Relaxed crystal structures

LuPdCu3Sn (R3m), relaxed in r2SCAN:
{"group": "R3m", "cell": {"a": 5.021, "c": 12.977}, "sites": [["Lu", "3a", 0, 0, 0], ["Sn", "3a", 0, 0, 0.2412], ["Pd", "3a", 0, 0, 0.6238], ["Cu", "9b", 0.5009, 0.4991, 0.1242]]}

CaPdCu3Bi (R3m), relaxed in r2SCAN:
{"group": "R3m", "cell": {"a": 5.163, "c": 13.178}, "sites": [["Ca", "3a", 0, 0, 0], ["Bi", "3a", 0, 0, 0.2452], ["Pd", "3a", 0, 0, 0.6237], ["Cu", "9b", 0.5021, 0.4979, 0.124]]}

MgPdCu2AuBi (Cm), relaxed in r2SCAN:
{"group": "Cm", "cell": {"a": 9.198, "b": 5.067, "c": 5.577, "beta": 128.33}, "sites": [["Mg", "2a", 0, 0, 0], ["Pd", "2a", 0.4234, 0, 0.6782], ["Cu", "4b", 0.1358, 0.2496, 0.5812], ["Au", "2a", 0.3516, 0, 0.0934], ["Bi", "2a", 0.7748, 0, 0.2877]]}

MgPdCuBi (F-43m), relaxed in r2SCAN:
{"group": "F-43m", "cell": {"a": 6.612}, "sites": [["Bi", "4a", 0, 0, 0], ["Mg", "4b", 0.5, 0.5, 0.5], ["Pd", "4c", 0.25, 0.25, 0.25], ["Cu", "4d", 0.75, 0.75, 0.75]]}

YPdCu2AuPb (Cm), relaxed in r2SCAN:
{"group": "Cm", "cell": {"a": 9.298, "b": 5.202, "c": 5.545, "beta": 127.22}, "sites": [["Y", "2a", 0, 0, 0], ["Pd", "2a", 0.3828, 0, 0.6319], ["Cu", "4b", 0.1227, 0.2471, 0.6116], ["Au", "2a", 0.3675, 0, 0.111], ["Pb", "2a", 0.7625, 0, 0.2737]]}

NaPdCu2ZnBi (Cm), relaxed in r2SCAN:
{"group": "Cm", "cell": {"a": 9.242, "b": 5.183, "c": 5.2, "beta": 126.68}, "sites": [["Na", "2a", 0, 0, 0], ["Pd", "2a", 0.376, 0, 0.6211], ["Cu", "4b", 0.127, 0.2494, 0.6238], ["Zn", "2a", 0.3724, 0, 0.1148], ["Bi", "2a", 0.7504, 0, 0.2559]]}

MgPdCu3Bi (R3m), relaxed in r2SCAN:
{"group": "R3m", "cell": {"a": 5.004, "c": 13.12}, "sites": [["Mg", "3a", 0, 0, 0], ["Bi", "3a", 0, 0, 0.2419], ["Pd", "3a", 0, 0, 0.622], ["Cu", "9b", 0.5009, 0.4991, 0.12]]}

MgPdCu2AgBi (Cm), relaxed in r2SCAN:
{"group": "Cm", "cell": {"a": 9.227, "b": 5.043, "c": 5.546, "beta": 127.64}, "sites": [["Mg", "2a", 0, 0, 0], ["Pd", "2a", 0.423, 0, 0.6821], ["Cu", "4b", 0.1425, 0.2482, 0.5989], ["Ag", "2a", 0.364, 0, 0.1135], ["Bi", "2a", 0.7749, 0, 0.286]]}

CaMgPd2Cu4Au2Bi2 (Cm), relaxed in r2SCAN:
{"group": "Cm", "cell": {"a": 9.361, "b": 5.108, "c": 11.23, "beta": 127.76}, "sites": [["Ca", "2a", 0, 0, 0], ["Mg", "2a", -0.0085, 0, 0.5105], ["Pd", "2a", 0.4088, 0, 0.3359], ["Pd", "2a", 0.3474, 0, 0.7942], ["Cu", "4b", 0.1341, 0.2525, 0.3045], ["Cu", "4b", 0.1098, 0.2482, 0.8049], ["Au", "2a", 0.3665, 0, 0.0535], ["Au", "2a", 0.3587, 0, 0.553], ["Bi", "2a", 0.7852, 0, 0.1634], ["Bi", "2a", 0.7501, 0, 0.6342]]}

MgPdCu2AuBi (Cm), relaxed in PBEsol:
{"group": "Cm", "cell": {"a": 9.148, "b": 5.05, "c": 5.517, "beta": 128.1}, "sites": [["Mg", "2a", 0, 0, 0], ["Pd", "2a", 0.4184, 0, 0.6717], ["Cu", "4b", 0.135, 0.2497, 0.5851], ["Au", "2a", 0.3541, 0, 0.0972], ["Bi", "2a", 0.7715, 0, 0.2819]]}
